Relaxed surfaces of MnGeBa8 (P4/nmm)

Miller indices refer to the conventional cell with roughly a = 4.5 Å, c = 53.9 Å. A slab's termination, or an adsorbate's site, needn't be the most stable one. Unless it was free, the lattice is the bulk crystal's, which may come from another functional.

A (001) slab (16 Ba, 2 Ge and 2 Mn atoms), relaxed in r2SCAN with the first 13 atoms held:
20
Lattice="4.3412 0 0 0 4.3412 0 0 0 71.9138" pbc="T T F"
Ba 1.085 1.085 13.551
Ba 3.256 3.256 17.332
Ba 1.085 1.085 20.892
Ba 3.256 3.256 24.504
Ba 1.085 1.085 28.131
Ba 3.256 3.256 31.746
Ba 1.085 1.085 35.338
Ba 3.256 3.256 38.903
Ba 1.085 1.085 42.442
Ba 3.256 3.256 46.007
Ba 1.085 1.085 49.6
Ba 3.256 3.256 53.215
Ba 1.085 1.085 56.841
Ba 3.256 3.256 7.964
Ge 1.085 1.085 9.247
Mn 3.256 1.085 10.721
Mn 1.085 3.256 10.726
Ge 3.256 3.256 12.167
Ba 3.256 3.256 60.465
Ba 1.085 1.085 63.996
